Relaxed structures: Al0.125Ga0.875As/In0.125Ga0.875As0.5P0.5 on GaAs(001)

Each layer is strained to the substrate's lattice, and an alloy is one quasirandom cell.

A superlattice of the two layers (Al4As38Ga41In3P10), relaxed in r2SCAN:
96
Lattice="7.9917 0 0 0 7.9917 0 0 0 33.5956" pbc="T T T"
Al 0.005 0.04 0.689
Ga 7.988 3.968 0.711
Ga 3.989 7.99 0.735
Ga 4.001 3.999 0.791
As 1.984 0.006 2.131
As 6.007 0.004 2.12
As 1.98 3.993 2.151
As 6.014 3.992 2.159
Ga 1.988 5.998 3.545
Ga 6.006 6.001 3.544
Ga 1.996 1.995 3.556
Al 5.996 1.988 3.55
As 3.996 5.996 4.944
As 3.998 1.997 4.955
As 7.989 1.994 4.96
As 0.001 5.998 4.963
Ga 0.003 0.001 6.367
Ga 0.002 3.995 6.365
Ga 3.995 3.999 6.361
Ga 3.994 7.99 6.362
As 1.999 3.997 7.775
As 5.993 3.997 7.772
As 1.996 7.99 7.771
As 5.996 7.991 7.768
Ga 1.994 1.994 9.18
Ga 5.998 1.995 9.177
Ga 1.994 5.997 9.182
Ga 5.998 5.996 9.179
As 3.997 1.984 10.579
As 7.99 1.991 10.602
As 0 5.998 10.6
As 3.997 6.007 10.579
Ga 0 3.997 12.005
Ga 3.996 3.995 11.954
Ga 3.999 7.991 12.014
Al 7.986 7.988 12.023
As 2.027 3.994 13.382
As 5.965 3.987 13.381
As 2.001 7.99 13.426
As 5.989 7.989 13.445
Ga 2.023 2.016 14.815
Al 5.97 2.022 14.827
Ga 2.03 5.973 14.815
Ga 5.963 5.956 14.821
As 0.004 2.104 16.171
As 0.005 5.887 16.162
As 3.992 2.009 16.274
As 3.993 5.983 16.285
In 7.989 7.985 17.646
Ga 3.993 0.007 17.686
Ga 0.042 4.001 17.69
Ga 3.953 3.989 17.719
P 1.986 3.997 19.067
As 6.003 3.99 19.094
As 5.915 0.006 19.175
As 2.074 7.986 19.16
Ga 1.967 2.065 20.46
Ga 2.007 5.922 20.472
Ga 5.981 5.976 20.527
Ga 6.025 2.016 20.551
P 0.038 2.014 21.845
As 3.957 2.022 21.873
As 0.017 5.979 21.899
As 3.976 5.963 21.921
Ga 0.071 0.071 23.221
Ga 3.922 0.019 23.271
Ga 0.023 3.925 23.263
Ga 3.977 3.968 23.314
P 5.997 3.885 24.54
As 6.006 0.107 24.566
P 1.999 3.98 24.625
P 1.981 0.016 24.651
Ga 1.97 5.974 25.944
Ga 2.007 2.019 25.982
Ga 5.983 2.065 26.019
In 6.022 5.932 25.988
P 0.014 2.105 27.283
P 3.979 2.02 27.359
P 0.118 5.882 27.371
As 3.887 5.99 27.456
In 0.02 0.021 28.701
Ga 0.078 3.969 28.74
Ga 3.972 0.085 28.753
Ga 3.926 3.928 28.793
As 6.011 3.978 30.111
As 5.916 0.022 30.206
P 1.986 3.953 30.169
As 2.072 0.037 30.251
Ga 2.012 5.927 31.508
Ga 5.975 5.969 31.533
Ga 6.032 2.027 31.595
Ga 1.959 2.061 31.605
As 0.006 5.989 32.911
As 3.998 2.03 32.969
P 7.99 2.014 32.95
As 3.988 5.963 32.95
